Relaxed structures: amorphous Si57La37Mg6 oxide

A learned potential made each cell by melting and quenching, and DFT then relaxed it at 0 K.

A cell of the glass, with its volume free (La14Mg2O65Si21), relaxed in r2SCAN+rVV10:
102
Lattice="11.1005 0 0 0 11.1005 0 0 0 11.1005" pbc="T T T"
O 4.172 3.201 0.116
O 10.17 6.399 0.191
Si 5.801 3.521 0.294
La 8.677 1.297 0.417
Si 2.026 9.447 0.435
O 1.983 11.04 0.741
O 11.042 1.663 0.822
O 5.877 5.033 0.829
O 0.71 8.625 0.85
Si 6.894 9.217 0.802
O 6.435 2.191 0.905
O 3.421 9.022 1.207
La 4.414 0.797 1.273
La 11.094 4.113 1.282
Si 1.143 1.009 1.642
O 7.651 8.061 1.705
O 6.116 10.316 1.741
O 2.307 2.048 2.028
La 9.966 7.656 2.146
O 9.102 2.939 2.217
O 8.998 10.996 2.318
O 0.792 6.155 2.475
O 3.428 5.423 2.807
O 8.705 5.544 2.789
La 6.207 6.188 2.833
Si 3.777 8.821 2.786
O 0.564 0.122 2.919
O 5.171 8.125 3.01
Si 8.462 3.997 3.219
Si 2.186 6.322 3.289
Si 10.094 0.026 3.439
O 5.041 1.801 3.392
O 2.534 7.945 3.423
O 6.863 3.766 3.467
O 3.717 10.266 3.504
O 0.484 3.317 3.649
La 2.905 3.254 3.983
O 10.181 9.704 4.306
La 6.214 10.508 4.284
Si 5.972 2.699 4.396
O 9.937 1.272 4.468
Si 10.5 2.836 4.701
O 9.123 3.758 4.721
O 1.934 5.782 4.843
La 1.831 9.959 5.116
O 6.885 1.676 5.249
O 4.948 3.68 5.167
O 6.733 6.358 5.204
O 2.742 1.084 5.252
O 0.531 7.971 5.342
O 5.673 8.822 5.618
O 8.261 10.393 5.813
Si 0.89 6.536 5.877
Si 9.564 9.412 5.86
Si 5.85 7.338 6.147
O 10.871 2.68 6.246
O 10.807 5.517 6.213
O 4.333 6.582 6.416
O 9.082 8.017 6.455
O 2.715 3.287 6.6
Si 2.916 1.668 6.733
La 8.835 1.382 6.846
La 8.493 5.74 6.815
O 2.95 8.934 6.775
Mg 4.32 4.434 6.894
O 10.724 10.191 6.854
O 1.823 6.587 7.321
Si 3.258 7.481 7.328
O 4.325 1.271 7.432
O 1.731 1.028 7.629
O 6.105 4.471 7.618
O 6.542 7.259 7.632
O 8.394 3.462 7.914
La 0.686 4.033 7.859
O 5.817 10.2 8.23
O 6.589 1.679 8.433
Si 6.876 3.315 8.424
Si 10.545 10.169 8.548
Si 5.307 0.596 8.552
O 9.128 10.965 8.681
O 3.856 7.457 8.827
La 7.763 8.956 8.833
O 10.851 2.233 8.94
O 3.658 4.411 8.923
O 10.39 5.614 8.887
O 10.392 8.654 9.04
Si 1.056 1.322 9.092
O 0.559 10.923 9.463
La 5.637 6.107 9.634
O 8.02 6.264 9.572
Mg 4.377 9.324 9.61
O 2.219 2.211 9.841
O 6.516 3.733 9.945
La 0.926 7.189 9.875
O 4.608 0.36 10
O 2.408 9.115 10.025
Si 2.957 3.666 10.177
Si 9.335 5.501 10.155
O 1.752 4.642 10.693
O 5.946 8.469 10.712
O 9.279 4.036 10.813
O 7.965 10.049 10.98

A cell of the glass, with its volume free (La14Mg2O65Si21), relaxed in r2SCAN+rVV10:
102
Lattice="11.3921 0 0 0 11.3921 0 0 0 11.3921" pbc="T T T"
O 9.83 0.563 0.21
O 9.231 3.013 0.152
O 0.665 4.944 0.243
O 0.509 2.237 0.263
O 9.939 6.504 0.506
O 6.104 5.701 0.635
La 2.754 7.881 0.57
Si 10.42 1.991 0.708
O 10.188 9.423 0.661
O 7.026 10.569 0.822
O 4.001 2.137 1.266
O 3.16 5.16 1.319
Si 11.229 5.997 1.31
O 5.007 8.063 1.515
O 1.032 6.944 1.829
O 6.279 3.248 1.931
Si 5.896 6.745 1.861
La 8.356 4.682 1.98
O 2.468 9.75 2.113
La 4.952 10.562 2.225
O 0.561 0.148 2.323
O 10.331 2.228 2.318
La 8.485 9.295 2.279
O 7.426 7.015 2.43
Si 4.942 2.505 2.52
O 10.745 5.063 2.556
Si 1.251 10.25 3.038
Si 0.141 1.492 3.146
O 5.294 5.993 3.198
La 1.672 4.634 3.285
O 9.086 11.187 3.327
O 5.359 1.212 3.397
O 1.432 2.344 3.532
O 0.086 9.226 3.518
O 4.232 3.567 3.6
O 6.578 9.775 3.818
O 8.267 4.251 4.18
Si 4.644 5.022 4.316
O 9.251 8.089 4.268
O 1.83 10.861 4.469
O 10.857 1.175 4.602
O 4.278 10.08 4.702
Si 9.521 0.195 4.787
O 3.217 5.596 4.799
Si 10.541 8.84 4.814
La 7.401 6.629 5.022
La 6.662 2.417 5.183
Si 5.776 9.506 5.218
O 5.739 4.733 5.441
O 5.691 7.945 5.53
Si 2.899 10.236 5.527
O 0.888 4.142 5.59
O 10.096 10.242 5.61
O 8.418 0.861 5.742
La 9.926 3.94 5.883
O 0.015 7.977 5.858
O 2.515 8.754 6.047
La 1.517 1.86 6.191
Mg 2.372 5.133 6.473
O 9.28 5.998 6.616
O 6.14 10.361 6.565
O 2.933 11.285 6.74
O 5.21 1.849 6.853
Si 1.263 8.137 6.87
O 10.695 1.914 6.95
O 7.751 3.489 7.102
O 3.1 3.482 7.222
O 8.135 8.227 7.272
O 1.608 6.669 7.439
La 8.369 10.458 7.66
Si 4.412 2.801 7.881
Si 8.624 6.815 7.863
O 0.842 9.232 8.015
O 7.278 5.906 8.25
Si 7.043 4.303 8.271
La 4.611 10.934 8.42
Si 10.84 2.31 8.514
O 10.704 3.928 8.543
O 5.427 3.986 8.499
O 0.906 1.731 8.872
O 4.074 1.783 9.119
O 9.637 6.942 9.104
O 9.411 1.736 9.23
La 0.303 5.828 9.268
O 6.768 10.77 9.402
Si 1.22 9.434 9.597
O 9.54 9.944 9.675
O 7.603 3.773 9.751
O 2.799 9.693 9.828
Si 8.361 2.426 10.266
O 2.532 6.151 10.354
O 0.636 8.118 10.353
O 0.51 10.733 10.379
O 2.83 3.59 10.604
Mg 9.969 8.043 10.658
La 2.349 1.279 10.794
O 7.117 1.515 10.793
Si 10.335 10.574 10.933
Si 6.483 11.343 10.905
O 4.862 11.342 11.078
La 5.198 3.752 11.177
Si 2.319 4.897 11.365

A cell of the glass, with its volume free (La14Mg2O65Si21), relaxed in r2SCAN+rVV10:
102
Lattice="11.3278 0 0 0 11.3278 0 0 0 11.3278" pbc="T T T"
O 4.21 3.343 0.029
O 9.404 4.368 0.045
O 7.937 7.554 0.05
O 1.388 5.022 0.071
O 2.484 0.707 0.225
Si 1.778 6.513 0.589
O 3.367 6.916 0.64
O 10.139 8.962 0.675
O 6.882 1.857 0.857
O 4.809 11.168 0.875
La 5.828 6.984 0.994
O 2.381 9.654 0.97
O 11.275 1.234 1.134
O 7.142 9.914 1.161
Si 3.193 11.04 1.245
Si 5.774 10.276 1.878
La 8.795 3.114 1.973
La 4.86 2.371 2.114
O 1.174 6.669 2.092
O 1.934 2.694 2.224
O 4.908 8.968 2.26
O 5.325 4.874 2.354
Si 0.572 1.786 2.546
La 8.797 9.385 2.556
O 8.894 5.277 2.742
O 3.253 0.145 2.814
La 2.796 8.189 3.01
O 10.858 2.96 3.07
O 7.164 7.632 3.066
O 8.794 0.534 3.193
O 6.149 11.213 3.211
La 1.214 4.658 3.372
O 6.914 2.385 3.524
O 10.144 7.585 3.666
O 0.657 0.696 3.751
Si 7.325 0.858 3.842
Si 4.676 5.161 3.787
O 3.275 5.946 3.754
Si 9.371 6.152 3.945
O 4.311 3.64 4.341
O 1.055 9.078 4.335
Si 6.804 7.167 4.547
Mg 10.26 0.399 4.607
O 10.545 5.343 4.799
O 5.748 5.925 4.776
Si 10.94 8.579 4.822
O 9.921 9.822 4.84
O 8.198 6.452 5.094
La 2.674 11.114 5.054
O 3.649 8.774 5.191
O 1.85 3.209 5.308
O 7.49 0.49 5.428
O 6.336 8.381 5.494
Si 3.414 3.29 5.69
O 9.812 1.613 6.133
O 11.032 7.571 6.114
Si 4.938 8.982 6.126
O 3.902 1.841 6.187
Si 10.817 5.953 6.328
O 4.967 10.577 6.331
Si 8.323 1.224 6.644
O 3.755 4.542 6.685
O 1.349 0.291 6.909
O 0.743 5.194 6.957
O 7.358 2.421 7.12
La 7.419 4.854 7.114
La 0.451 2.61 7.266
O 9.59 5.587 7.273
O 4.841 8.198 7.602
O 8.475 0.086 7.827
La 5.27 0.923 7.818
Si 3.312 4.792 8.256
O 6.939 9.39 8.417
O 6.981 6.691 8.511
Si 1.774 11.284 8.457
O 3.381 0.023 8.676
O 2.276 3.606 8.672
O 2.73 6.232 8.696
Si 6.097 8.011 8.695
O 4.775 4.517 8.967
Si 7.946 10.475 9.032
O 8.31 4.261 9.092
O 1.311 9.844 9.077
O 0.896 1.061 9.299
La 0.263 5.824 9.297
O 10.844 3.429 9.362
La 3.089 8.347 9.731
O 6.135 2.539 9.791
O 9.808 7.153 9.821
O 6.987 0.147 9.928
O 9.1 9.744 9.889
Si 9.364 3.484 10.024
O 5.364 8.06 10.134
Mg 8.064 5.9 10.204
O 8.772 1.98 10.379
Si 5.364 3.922 10.372
Si 7.191 1.609 10.638
O 1.152 7.517 10.781
Si 9.247 8.309 10.79
La 1.754 2.757 10.909
O 6.375 5 11.006
La 0.372 10.599 11.151

A cell of the glass, with its volume free (La12Mg3O63Si21), relaxed in r2SCAN+rVV10:
99
Lattice="11.194 0 0 0 11.194 0 0 0 11.194" pbc="T T T"
O 5.996 6.128 0.082
La 2.869 9.063 0.257
O 3.265 6.254 0.425
O 0.351 5.696 0.605
O 9.794 7.86 0.7
Si 10.066 6.269 0.756
O 10.654 0.034 1.059
O 5.416 1.059 1.138
Si 4.682 5.896 1.065
O 4.846 4.34 1.546
O 7.153 10.374 1.539
La 1.731 4.046 1.881
O 7.655 3.675 2.069
O 9.402 5.68 2.121
O 7.446 7.764 2.139
O 4.502 9.852 2.105
Si 5.726 10.882 2.075
O 2.334 8.105 2.338
O 0.78 2.001 2.356
O 4.943 6.868 2.403
La 9.107 9.491 2.372
Si 0.192 0.547 2.465
O 1.296 10.498 2.621
Si 8.316 4.853 2.949
Si 6.412 7.132 3.179
Si 1.439 9.02 3.28
Mg 4.126 8.465 3.438
O 10.215 0.205 3.525
La 5.611 2.932 3.464
O 5.777 0.393 3.589
O 6.999 5.649 3.564
O 3.286 3.133 3.697
O 0.012 8.337 3.678
O 9.079 4.424 4.327
O 1.349 4.805 4.368
O 5.915 8.065 4.388
O 7.697 2.112 4.51
O 2.475 9.16 4.553
O 8.927 8.997 4.698
Si 2.539 3.874 4.907
Si 10.429 8.521 5.158
Si 5.61 0.259 5.254
Si 8.431 3.262 5.317
O 4.402 10.359 5.533
La 9.415 0.35 5.734
O 5.113 1.735 5.707
O 3.759 4.689 5.714
O 2.128 0.437 5.779
Si 2.805 10.184 5.778
O 0.029 9.711 5.898
O 6.926 10.893 5.975
O 9.729 2.788 6.119
O 1.786 2.95 6.061
O 10.338 7.238 6.123
O 7.278 3.978 6.255
La 11.021 4.9 6.37
La 7.272 8.537 6.626
Si 1.726 1.548 6.894
O 3.912 7.169 6.898
Si 3.372 5.629 7.02
O 2.409 9.378 7.138
O 1.78 5.733 7.202
O 6.702 6.388 7.21
O 0.211 1.133 7.379
O 9.11 9.936 7.377
Si 7.337 4.986 7.554
La 4.887 2.775 7.859
Si 3.413 8.337 7.921
O 8.935 5.138 7.987
O 4.726 9.296 8.102
O 2.698 1.669 8.177
La 10.977 8.854 8.224
O 3.894 4.818 8.316
O 9.049 1.58 8.549
Si 10.591 2.015 8.593
O 0.035 3.482 8.561
O 6.667 4.122 8.752
Mg 8.407 10.984 8.843
O 11.003 6.476 8.926
O 8.681 7.598 8.942
O 7.034 9.657 9.041
Si 9.442 6.198 9.133
O 2.665 7.86 9.243
Si 5.501 9.925 9.374
O 5.373 0.344 9.584
La 1.815 5.373 9.764
O 0.063 1.22 9.965
Mg 1.992 1.789 10.074
O 9.59 10.243 10.12
O 4.875 2.632 10.313
O 0.942 9.944 10.319
O 9.07 5.652 10.677
O 5.122 9.105 10.694
Si 10.914 10.934 10.677
Si 4.637 1.138 10.872
La 7.396 8.063 10.927
O 3.172 0.511 10.99
O 2.044 3.467 10.964
La 6.716 3.916 11.085

A cell of the glass, with its volume free (La14Mg2O65Si21), relaxed in r2SCAN+rVV10:
102
Lattice="11.1886 0 0 0 11.1886 0 0 0 11.1886" pbc="T T T"
O 6.643 0.745 0.021
O 7.135 6.988 0.159
La 0.722 1.69 0.332
O 0.68 6.784 0.267
Si 7.779 1.797 0.418
O 3.72 7.451 0.354
O 7.32 3.365 0.468
La 4.402 0.342 0.801
O 5.026 4.713 0.89
La 2.347 5.053 1.095
O 5.827 9.185 1.064
O 9.481 6.545 1.305
O 1.922 11.093 1.391
Si 4.505 8.297 1.48
Si 6.348 4.118 1.57
Si 7.851 6.706 1.576
O 8.398 1.314 1.826
O 10.76 0.308 2.177
O 2.121 2.821 2.278
O 7.231 5.33 2.254
O 3.792 9.562 2.366
O 5.961 2.922 2.571
O 4.588 7.152 2.71
O 7.739 7.87 2.701
Si 1.031 10.873 2.711
Mg 6.929 9.807 2.781
O 5.672 0.365 2.925
Si 9.408 0.831 2.97
O 1.944 6.409 3.07
O 0.797 9.462 3.411
Si 5.545 1.793 3.638
La 10.785 7.301 3.591
O 8.676 10.668 3.612
Si 2.365 2.209 3.747
Si 3.296 6.895 3.774
O 1.616 0.726 3.872
O 9.789 1.999 3.947
Si 4.183 9.586 3.995
O 3.998 2.155 4.074
O 5.75 9.22 4.199
O 9.787 5.436 4.335
O 3.152 8.374 4.451
La 6.456 6.825 4.678
O 6.117 4.492 4.843
O 3.959 5.943 4.855
O 6.491 1.897 4.983
O 1.801 2.997 5.041
O 9.427 8.576 5.147
O 3.775 10.705 5.065
Si 9.193 10.168 5.188
O 10.557 10.993 5.49
Si 6.919 3.375 5.619
O 8.521 3.573 5.779
Si 9.191 5.12 5.79
O 0.623 7.457 5.824
La 10.867 2.215 5.874
La 1.543 9.794 5.854
La 3.75 4.091 6.188
O 8.065 6.199 6.228
O 8.006 10.577 6.174
O 5.436 8.116 6.525
La 5.838 10.502 6.543
O 1.853 5.18 6.9
O 10.297 5.127 6.953
Si 1.502 6.736 6.977
O 2.85 7.667 6.954
O 6.251 3.431 7.112
O 0.992 0.701 7.415
Si 4.374 7.349 7.425
O 4.898 1.301 7.676
O 4.705 5.807 7.72
La 9.579 7.549 7.697
O 3.327 10.232 7.929
O 0.182 9.45 7.973
Mg 2.898 0.959 8.073
Si 5.973 2.332 8.273
O 10.078 2.672 8.292
O 2.755 2.913 8.271
Si 0.048 10.992 8.435
O 9.619 0.161 8.549
O 0.861 6.959 8.475
O 7.452 1.72 8.585
O 7.711 8.16 8.677
Si 9.046 1.65 8.948
La 0.383 4.58 8.915
O 4.335 8.014 8.968
O 5.773 10.206 9.045
Si 4.272 9.672 9.133
O 5.223 3.213 9.443
Si 3.545 3.225 9.661
O 9.841 5.919 9.833
O 0.715 11.113 9.906
O 3.212 4.755 10.071
La 5.347 5.986 10.096
La 1.395 8.696 10.176
La 7.628 9.352 10.371
O 3.504 9.988 10.511
O 9.097 1.731 10.594
O 10.063 8.442 10.609
O 3.174 2.004 10.67
O 0.777 3.835 11.092
Si 10.269 6.867 11.058

A cell of the glass, with its volume free (La14Mg2O65Si21), relaxed in r2SCAN+rVV10:
102
Lattice="11.2768 0 0 0 11.2768 0 0 0 11.2768" pbc="T T T"
O 4.287 7.161 0.028
Si 8.473 2.863 0.171
La 2.3 8.585 0.204
O 8.067 4.404 0.345
O 1.12 5.577 0.44
O 9.963 6.425 0.452
O 4.082 0.442 0.658
Si 0.479 0.593 0.713
Si 4.621 5.679 0.679
O 9.02 8.802 0.876
O 5.808 9.806 0.976
O 1.246 10.472 0.987
O 10.211 0.234 1.068
La 7.934 10.955 1.062
O 7.894 2.018 1.404
Si 0.077 6.365 1.377
O 1.109 1.759 1.682
O 5.911 5.89 1.699
O 0.546 7.869 1.654
O 3.501 5.295 1.801
Si 4.718 10.692 1.796
La 8.155 6.027 2.211
O 3.583 9.595 2.298
La 1.739 3.989 2.443
La 10.652 9.712 2.632
O 11.077 5.535 2.743
O 5.231 0.29 3.062
O 8.277 10.039 3.157
Mg 1.214 0.836 3.435
La 6.298 2.508 3.406
O 6.966 7.674 3.58
La 4.759 6.76 3.66
O 2.528 7.725 3.736
O 10.632 0.682 3.842
O 7.823 4.305 3.79
Si 2.803 9.324 3.775
O 1.458 10.205 3.866
O 9.555 7.967 3.964
Si 8.096 8.739 4.102
O 2.219 2.289 4.197
O 8.01 1.369 4.289
O 4.675 4.34 4.289
O 2.18 5.115 4.625
Si 9.534 1.394 4.76
O 3.844 9.652 4.931
O 9.862 3.022 4.987
La 0.504 6.841 4.995
Mg 4.881 0.059 5.188
Si 8.595 4.023 5.198
Si 3.514 4.593 5.38
O 5.637 1.852 5.629
O 7.688 9.367 5.582
O 9.077 5.495 5.674
Si 2.351 2.074 5.79
O 3.16 0.735 6.099
O 5.768 7.747 6.173
O 9.788 0.716 6.274
O 4.132 5.836 6.275
O 3.128 3.391 6.427
O 7.588 3.476 6.361
O 0.903 2.021 6.508
O 1.739 7.951 6.724
Si 6.493 9.171 6.682
O 9.759 7.719 6.805
O 5.393 10.323 6.831
Si 6.425 2.433 6.906
O 11.275 5.687 7.037
Si 9.699 6.129 7.047
Si 11.088 1.053 7.211
Si 4.931 6.862 7.236
La 2.854 10.185 7.405
O 0.46 10.903 7.623
O 7.162 1.222 7.756
O 5.615 3.314 8.016
O 3.872 7.87 8.025
La 9.549 9.615 8.021
Si 2.289 7.269 8.091
O 7.187 8.931 8.124
O 9.105 5.539 8.433
O 2.362 5.698 8.425
O 10.449 1.874 8.472
O 5.777 6.341 8.464
La 3.453 3.62 9.019
Si 7.285 0.894 9.33
O 3.48 1.336 9.398
La 7.109 4.797 9.438
O 1.545 7.945 9.36
La 0.122 5.671 9.491
O 0.982 3.479 9.595
O 10.008 8.087 9.709
O 8.349 11.036 9.742
Si 11.174 2.317 9.856
O 3.797 10.023 9.892
O 5.89 0.35 10.019
O 7.652 2.336 10.078
La 5.841 8.516 10.066
Si 4.256 0.276 10.298
O 0.626 1.001 10.433
O 7.644 7.101 10.717
O 4.85 4.586 10.772
O 10.049 2.848 10.94
Si 9.13 7.713 10.985
